Relaxed structures from a DFT study of interstitial Cu at the Ga core of the 30° Shockley partial in GaAs (F-43m)

They can include metastable forms and reference structures, such as a clean host or a free molecule. Learned potentials proposed many of the starting structures, and made any amorphous part.

The defect in the perfect supercell (As288CuGa288, charge -1), relaxed in r2SCAN:
577
Lattice="20.8284 -19.6372 0 20.8284 19.6372 0 0 0 16.0337" pbc="T T T"
As 20.828 -17.185 0.003
Ga 23.142 -16.367 0.003
As 16.199 -13.91 0.003
As 23.142 -13.912 0.003
Ga 18.513 -13.093 0.003
Ga 25.457 -13.093 0.002
As 11.571 -10.634 0.003
As 18.512 -10.638 0.003
As 25.456 -10.639 0.003
Ga 13.885 -9.818 0.003
Ga 20.827 -9.821 0.003
Ga 27.772 -9.819 0
As 13.885 -7.363 0.002
As 20.822 -7.367 0.004
As 27.761 -7.365 0.008
Ga 30.082 -6.554 -0.001
Ga 9.258 -6.544 0.002
Ga 16.199 -6.546 0.002
Ga 23.135 -6.549 0.006
As 9.258 -4.09 0.002
As 16.2 -4.092 0.002
As 23.138 -4.094 0.005
As 37.034 -4.11 0.001
Ga 4.628 -3.273 0.002
Ga 11.572 -3.271 0.002
Ga 18.515 -3.276 0.002
Ga 25.453 -3.277 0.005
Ga 32.405 -3.268 0
As 4.63 -0.819 0.003
As 11.573 -0.818 0.002
As 18.517 -0.822 0.002
As 25.459 -0.82 0.003
As 32.395 -0.809 0.009
As 39.343 -0.824 0.002
Ga 6.943 0.001 0.003
Ga 13.888 0.001 0.002
Ga 20.831 -0.002 0.002
Ga 27.773 0.005 0.005
Ga 34.713 -0.002 0
As 6.945 2.454 0.002
As 13.888 2.453 0.002
As 20.831 2.452 0.002
As 27.771 2.46 0.005
As 34.714 2.455 0.003
Ga 9.259 3.276 0.003
Ga 16.204 3.27 0.004
Ga 23.145 3.271 0.002
Ga 30.084 3.282 0.006
Ga 37.028 3.272 0.003
As 9.263 5.728 0.002
As 16.204 5.72 0.006
As 23.145 5.726 0.003
As 30.084 5.735 0.005
Ga 18.515 6.547 0.005
Ga 25.458 6.546 0.003
Ga 32.4 6.548 0.003
Ga 11.579 6.553 0.005
As 11.591 8.999 0.001
As 18.515 8.999 0.004
As 25.459 9.001 0.003
Ga 13.912 9.832 0.04
Ga 20.827 9.817 0.005
Ga 27.771 9.821 0.002
As 20.836 12.272 0.006
As 27.774 12.275 0.002
Ga 16.195 13.061 0.04
Ga 23.146 13.09 0.004
As 23.144 15.545 0.002
Ga 18.508 16.354 0.006
Ga 20.825 19.633 0.003
As 13.923 12.246 0.051
Ga 19.669 -16.368 2.006
As 19.67 -13.912 2.007
As 26.617 -13.909 2.006
Ga 15.042 -13.092 2.007
Ga 21.984 -13.094 2.007
As 15.041 -10.637 2.007
As 21.984 -10.64 2.007
As 28.934 -10.635 2.004
Ga 10.414 -9.816 2.007
Ga 17.355 -9.82 2.007
Ga 24.299 -9.821 2.006
As 10.415 -7.362 2.006
As 17.353 -7.366 2.007
As 24.292 -7.366 2.01
As 31.259 -7.36 2.002
Ga 33.598 -6.575 2.006
Ga 12.728 -6.545 2.006
Ga 19.666 -6.548 2.007
Ga 26.607 -6.55 2.007
As 5.788 -4.09 2.006
As 12.729 -4.091 2.006
As 19.669 -4.094 2.007
As 26.615 -4.093 2.006
As 33.557 -4.109 2.002
Ga 8.101 -3.271 2.006
Ga 15.043 -3.274 2.006
Ga 21.984 -3.275 2.008
Ga 28.935 -3.279 1.997
Ga 35.868 -3.286 1.995
As 1.159 -0.82 2.007
As 8.102 -0.818 2.007
As 15.045 -0.82 2.006
As 21.987 -0.821 2.006
As 28.929 -0.82 2.006
As 35.87 -0.825 2.004
Ga 3.472 0 2.007
Ga 10.416 0.001 2.007
Ga 17.36 -0.005 2.006
Ga 24.302 -0.002 2.006
Ga 31.242 0.007 2.007
Ga 38.182 -0.007 2.004
As 17.362 2.447 2.007
As 3.473 2.454 2.007
As 10.417 2.454 2.007
As 24.301 2.453 2.007
As 31.24 2.462 2.01
As 38.184 2.451 2.006
Ga 5.787 3.274 2.006
Ga 12.732 3.271 2.008
Ga 19.674 3.27 2.007
Ga 26.614 3.275 2.008
Ga 33.556 3.273 2.007
As 12.736 5.721 2.008
As 19.676 5.724 2.007
As 26.614 5.73 2.008
As 33.556 5.729 2.007
Ga 8.105 6.55 2.004
Ga 15.056 6.529 2.021
Ga 21.988 6.544 2.007
Ga 28.927 6.552 2.007
As 15.061 8.97 2.026
As 21.99 8.998 2.007
As 28.928 9.005 2.007
Ga 10.425 9.825 1.995
Ga 17.365 9.813 2.018
Ga 24.301 9.819 2.007
As 17.391 12.266 2.026
As 24.307 12.274 2.007
Ga 19.691 13.085 2.021
Ga 26.618 13.093 2.006
As 19.679 15.541 2.008
Ga 21.987 16.362 2.008
As 20.828 -17.185 4.011
Ga 23.142 -16.366 4.011
As 16.198 -13.912 4.011
As 23.144 -13.911 4.01
Ga 18.512 -13.094 4.011
Ga 25.459 -13.091 4.01
As 11.571 -10.635 4.011
As 18.512 -10.639 4.011
As 25.459 -10.637 4.01
Ga 13.884 -9.818 4.011
Ga 20.826 -9.821 4.01
Ga 27.777 -9.817 4.007
As 13.883 -7.364 4.011
As 20.821 -7.367 4.011
As 27.774 -7.363 4.008
Ga 30.098 -6.551 3.997
Ga 9.259 -6.544 4.011
Ga 16.197 -6.547 4.01
Ga 23.135 -6.548 4.01
As 9.258 -4.09 4.011
As 16.198 -4.093 4.011
As 23.142 -4.093 4.01
As 30.087 -4.093 4.006
As 37.03 -4.098 4.005
Ga 4.632 -3.272 4.011
Ga 11.572 -3.272 4.011
Ga 18.513 -3.276 4.01
Ga 25.46 -3.275 4.009
Ga 32.407 -3.284 3.997
As 4.631 -0.817 4.011
As 11.573 -0.819 4.011
As 18.516 -0.823 4.011
As 25.457 -0.819 4.01
As 32.398 -0.822 4.008
As 39.342 -0.823 4.01
Ga 6.945 0.002 4.011
Ga 13.889 -0.003 4.011
Ga 20.83 -0.002 4.011
Ga 27.773 -0.003 4.009
Ga 34.713 -0.007 4.008
As 13.891 2.448 4.011
As 6.946 2.456 4.011
As 20.831 2.451 4.011
As 27.771 2.455 4.011
As 34.713 2.451 4.01
Ga 9.261 3.276 4.01
Ga 16.208 3.259 4.015
Ga 23.145 3.271 4.011
Ga 30.083 3.28 4.01
Ga 37.026 3.269 4.01
As 9.262 5.729 4.01
As 16.213 5.706 4.019
As 23.146 5.726 4.011
As 30.083 5.735 4.011
Ga 11.579 6.548 4.009
Ga 18.522 6.538 4.015
Ga 25.458 6.548 4.011
Ga 32.399 6.548 4.011
As 11.579 9 4.005
As 18.527 8.991 4.017
As 25.459 9.002 4.011
Ga 13.899 9.811 4.015
Ga 20.837 9.814 4.015
Ga 27.771 9.823 4.011
As 13.897 12.265 4.028
As 20.852 12.268 4.019
As 27.775 12.276 4.011
Ga 16.21 13.081 4.015
Ga 23.158 13.09 4.015
As 23.15 15.545 4.011
Ga 18.514 16.357 4.009
Ga 20.826 19.633 4.01
Ga 19.67 -16.368 6.015
As 19.67 -13.913 6.014
As 26.617 -13.909 6.014
Ga 15.042 -13.092 6.014
Ga 21.985 -13.094 6.014
As 15.041 -10.637 6.015
As 21.984 -10.639 6.014
As 28.933 -10.635 6.014
Ga 10.414 -9.816 6.015
Ga 17.355 -9.82 6.014
Ga 24.299 -9.82 6.013
As 10.415 -7.362 6.016
As 17.352 -7.366 6.014
As 24.293 -7.366 6.011
As 31.248 -7.365 6.004
Ga 33.567 -6.554 6.01
Ga 12.728 -6.545 6.015
Ga 19.665 -6.548 6.013
Ga 26.609 -6.548 6.008
As 5.789 -4.09 6.016
As 12.729 -4.091 6.015
As 19.669 -4.094 6.014
As 26.616 -4.092 6.012
As 33.558 -4.097 6.004
Ga 8.102 -3.271 6.016
Ga 15.043 -3.274 6.016
Ga 21.983 -3.275 6.012
Ga 28.937 -3.28 6.016
Ga 35.874 -3.283 6.01
As 1.159 -0.82 6.015
As 8.102 -0.818 6.015
As 15.045 -0.822 6.016
As 21.986 -0.821 6.015
As 28.929 -0.821 6.012
As 35.87 -0.824 6.014
Ga 3.472 0 6.015
Ga 10.416 0.001 6.015
Ga 17.361 -0.008 6.017
Ga 24.301 -0.002 6.014
Ga 31.241 0.005 6.008
Ga 38.184 -0.006 6.015
As 17.364 2.442 6.019
As 3.473 2.454 6.015
As 10.417 2.454 6.015
As 24.301 2.454 6.015
As 31.24 2.461 6.011
As 38.184 2.451 6.015
Ga 5.788 3.274 6.015
Ga 12.734 3.27 6.014
Ga 19.676 3.268 6.017
Ga 26.614 3.276 6.012
Ga 33.556 3.273 6.013
As 12.735 5.721 6.012
As 19.679 5.721 6.019
As 26.614 5.731 6.014
As 33.556 5.729 6.014
Ga 8.105 6.548 6.015
Ga 15.053 6.533 6.016
Ga 21.991 6.542 6.018
Ga 28.927 6.553 6.014
As 15.055 8.983 6.015
As 21.994 8.996 6.019
As 28.928 9.006 6.015
Ga 10.424 9.818 6.01
Ga 17.366 9.812 6.018
Ga 24.305 9.818 6.018
As 17.377 12.267 6.015
As 24.312 12.273 6.019
Ga 19.686 13.086 6.016
Ga 26.622 13.093 6.017
As 19.679 15.543 6.012
Ga 21.99 16.362 6.014
As 20.829 -17.185 8.019
Ga 23.142 -16.366 8.019
As 16.199 -13.91 8.018
As 23.142 -13.912 8.018
Ga 18.513 -13.093 8.018
Ga 25.457 -13.093 8.018
As 11.571 -10.634 8.019
As 18.512 -10.639 8.018
As 25.455 -10.639 8.017
Ga 13.885 -9.818 8.019
Ga 20.826 -9.822 8.018
Ga 27.771 -9.82 8.018
As 13.885 -7.364 8.019
As 20.82 -7.367 8.016
As 27.758 -7.365 8.012
Ga 30.077 -6.559 7.999
Ga 9.259 -6.544 8.021
Ga 16.198 -6.547 8.019
Ga 23.133 -6.549 8.013
As 9.259 -4.09 8.02
As 16.2 -4.093 8.02
As 23.137 -4.094 8.015
As 30.089 -4.095 8.021
As 37.04 -4.097 8.011
Ga 4.63 -3.273 8.02
Ga 11.572 -3.272 8.02
Ga 18.515 -3.277 8.02
Ga 25.452 -3.277 8.012
Ga 32.408 -3.262 8
As 4.63 -0.818 8.019
As 11.573 -0.818 8.019
As 18.517 -0.824 8.022
As 25.458 -0.82 8.017
As 32.395 -0.806 8.012
As 39.343 -0.822 8.019
Ga 6.944 0.001 8.019
Ga 13.888 -0.001 8.02
Ga 20.832 -0.004 8.02
Ga 27.772 0.006 8.012
Ga 34.714 -0.001 8.018
As 6.945 2.454 8.019
As 13.889 2.452 8.02
As 20.832 2.45 8.022
As 27.77 2.461 8.015
As 34.714 2.456 8.017
Ga 9.26 3.274 8.019
Ga 16.206 3.265 8.02
Ga 23.146 3.27 8.021
Ga 30.083 3.283 8.013
Ga 37.028 3.271 8.018
As 9.261 5.726 8.019
As 16.208 5.715 8.02
As 23.147 5.725 8.022
As 30.084 5.736 8.017
Ga 11.58 6.54 8.016
Ga 18.52 6.542 8.021
Ga 25.459 6.546 8.021
Ga 32.4 6.548 8.018
As 11.581 8.989 8.011
As 18.522 8.995 8.023
As 25.46 9.001 8.022
Ga 13.901 9.799 8.017
Ga 20.833 9.815 8.021
Ga 27.773 9.821 8.021
As 13.917 12.25 7.984
As 20.843 12.27 8.02
As 27.776 12.275 8.022
Ga 16.223 13.083 8.017
Ga 23.151 13.09 8.02
As 23.146 15.545 8.02
Ga 18.521 16.358 8.017
Ga 20.827 19.634 8.019
Ga 19.672 -16.365 10.023
As 19.671 -13.91 10.023
As 26.611 -13.916 10.023
Ga 15.043 -13.09 10.023
Ga 21.985 -13.094 10.023
As 15.042 -10.635 10.023
As 21.982 -10.64 10.022
As 28.92 -10.647 10.023
Ga 10.415 -9.817 10.024
Ga 17.357 -9.819 10.023
Ga 24.297 -9.823 10.021
As 10.416 -7.363 10.025
As 17.355 -7.365 10.023
As 24.282 -7.368 10.017
As 31.224 -7.39 9.99
Ga 33.61 -6.584 9.991
Ga 12.729 -6.545 10.024
Ga 19.669 -6.548 10.023
Ga 26.592 -6.55 10.012
As 5.787 -4.09 10.024
As 12.729 -4.091 10.024
As 19.671 -4.095 10.024
As 26.602 -4.095 10.015
As 33.574 -4.066 9.991
Ga 8.101 -3.272 10.024
Ga 15.044 -3.273 10.024
Ga 21.986 -3.276 10.022
Ga 28.912 -3.261 10.016
Ga 35.882 -3.264 10.007
As 1.158 -0.821 10.023
As 8.101 -0.818 10.024
As 15.045 -0.82 10.024
As 21.988 -0.821 10.024
As 28.926 -0.806 10.015
As 35.876 -0.809 10.023
Ga 3.47 -0.002 10.023
Ga 10.416 0.001 10.023
Ga 17.36 -0.003 10.025
Ga 24.304 -0.003 10.023
Ga 31.238 0.022 10.011
Ga 38.188 0.002 10.025
As 17.361 2.45 10.026
As 3.471 2.451 10.023
As 10.416 2.454 10.023
As 24.303 2.452 10.024
As 31.239 2.473 10.017
As 38.188 2.458 10.023
Ga 5.785 3.269 10.023
Ga 12.731 3.274 10.024
Ga 19.674 3.271 10.025
Ga 26.616 3.274 10.023
Ga 33.558 3.277 10.021
As 12.732 5.725 10.025
As 19.675 5.724 10.027
As 26.616 5.729 10.024
As 33.557 5.732 10.022
Ga 8.098 6.54 10.025
Ga 15.05 6.537 10.021
Ga 21.988 6.544 10.026
Ga 28.929 6.549 10.024
As 15.051 8.984 10.024
As 21.989 8.998 10.027
As 28.929 9.004 10.025
Ga 10.409 9.803 10.007
Ga 17.36 9.816 10.025
Ga 24.301 9.819 10.025
As 17.374 12.27 10.024
As 24.304 12.273 10.026
Ga 19.681 13.087 10.021
Ga 26.616 13.093 10.025
As 19.674 15.543 10.025
Ga 21.984 16.361 10.024
As 20.827 -17.186 12.028
Ga 23.14 -16.369 12.028
As 16.202 -13.904 12.027
As 23.138 -13.916 12.027
Ga 18.516 -13.09 12.028
Ga 25.452 -13.1 12.028
As 11.572 -10.635 12.028
As 18.514 -10.636 12.027
As 25.446 -10.648 12.027
Ga 13.886 -9.818 12.028
Ga 20.828 -9.82 12.027
Ga 27.76 -9.835 12.03
As 13.886 -7.363 12.028
As 20.824 -7.366 12.027
As 27.712 -7.384 12.022
Ga 30.027 -6.584 12.049
Ga 9.258 -6.544 12.028
Ga 16.2 -6.546 12.028
Ga 23.138 -6.548 12.027
As 9.258 -4.09 12.028
As 16.2 -4.092 12.028
As 23.141 -4.094 12.027
As 30.05 -4.067 12.023
As 37.022 -4.094 12.023
Ga 4.628 -3.273 12.028
Ga 11.572 -3.271 12.028
Ga 18.515 -3.276 12.028
Ga 25.457 -3.278 12.026
Ga 32.415 -3.204 12.05
As 4.629 -0.819 12.028
As 11.573 -0.818 12.028
As 18.517 -0.822 12.028
As 25.46 -0.821 12.027
As 32.397 -0.755 12.022
As 39.343 -0.822 12.028
Ga 6.943 0 12.028
Ga 13.888 0.001 12.028
Ga 20.832 -0.003 12.028
Ga 27.775 0.001 12.027
Ga 34.725 0.015 12.03
As 6.944 2.453 12.028
As 13.889 2.453 12.028
As 20.832 2.452 12.029
As 27.772 2.457 12.027
As 34.719 2.468 12.027
Ga 9.259 3.275 12.028
Ga 16.203 3.273 12.03
Ga 23.146 3.271 12.028
Ga 30.085 3.278 12.028
Ga 37.033 3.279 12.028
As 9.26 5.726 12.028
As 16.202 5.724 12.032
As 23.145 5.726 12.03
As 30.085 5.733 12.028
Ga 18.515 6.547 12.03
Ga 25.458 6.546 12.029
Ga 32.4 6.548 12.028
Ga 11.575 6.556 12.028
As 11.571 9.005 12.023
As 18.515 8.999 12.033
As 25.459 9.001 12.029
Ga 13.896 9.815 12.028
Ga 20.827 9.818 12.03
Ga 27.771 9.821 12.028
As 20.831 12.272 12.032
As 27.774 12.275 12.029
Ga 16.206 13.082 12.027
Ga 23.142 13.089 12.03
As 23.144 15.545 12.029
Ga 18.504 16.357 12.028
Ga 20.826 19.632 12.028
As 13.924 12.245 12.089
Ga 32.576 -5.852 12.332
Ga 19.673 -16.363 14.032
As 19.672 -13.909 14.032
As 26.61 -13.918 14.032
Ga 15.043 -13.09 14.032
Ga 21.985 -13.093 14.032
As 15.043 -10.636 14.032
As 21.983 -10.639 14.032
As 28.924 -10.65 14.031
Ga 10.415 -9.817 14.032
Ga 17.357 -9.819 14.032
Ga 24.297 -9.822 14.033
As 10.415 -7.363 14.032
As 17.355 -7.365 14.032
As 24.286 -7.367 14.036
Ga 26.598 -6.552 14.041
Ga 12.729 -6.545 14.032
Ga 19.669 -6.548 14.032
As 5.787 -4.09 14.032
As 12.729 -4.091 14.032
As 19.671 -4.094 14.032
As 26.603 -4.095 14.035
Ga 8.1 -3.272 14.032
Ga 15.044 -3.273 14.032
Ga 21.986 -3.276 14.032
Ga 28.913 -3.262 14.031
Ga 35.872 -3.269 14.036
As 1.156 -0.822 14.032
As 8.101 -0.818 14.032
As 15.045 -0.82 14.032
As 21.988 -0.821 14.032
As 28.928 -0.807 14.036
As 35.88 -0.81 14.032
Ga 3.469 -0.003 14.032
Ga 10.416 0.002 14.032
Ga 17.36 -0.002 14.032
Ga 24.304 -0.003 14.031
Ga 31.242 0.017 14.042
Ga 38.188 0.005 14.032
As 3.469 2.45 14.032
As 10.417 2.455 14.032
As 17.361 2.45 14.033
As 24.302 2.452 14.032
As 31.24 2.469 14.036
As 38.189 2.46 14.032
Ga 5.783 3.268 14.032
Ga 12.731 3.278 14.031
Ga 19.674 3.272 14.033
Ga 26.616 3.274 14.032
Ga 33.558 3.276 14.033
As 12.732 5.729 14.032
As 19.673 5.726 14.034
As 26.615 5.729 14.033
As 33.557 5.731 14.033
Ga 8.095 6.54 14.032
Ga 21.986 6.545 14.033
Ga 28.928 6.549 14.032
Ga 15.047 6.551 14.039
As 15.039 8.997 14.047
As 21.987 8.999 14.034
As 28.929 9.004 14.032
Ga 10.41 9.816 14.036
Ga 17.349 9.823 14.035
Ga 24.299 9.819 14.033
As 17.358 12.276 14.047
As 24.304 12.273 14.033
Ga 19.666 13.085 14.039
Ga 26.615 13.093 14.032
As 19.669 15.542 14.032
Ga 21.98 16.36 14.032
As 31.274 -7.391 14.087
As 33.591 -4.112 14.087
Cu 33.674 -6.627 14.222
As 30.086 -4.092 16.026
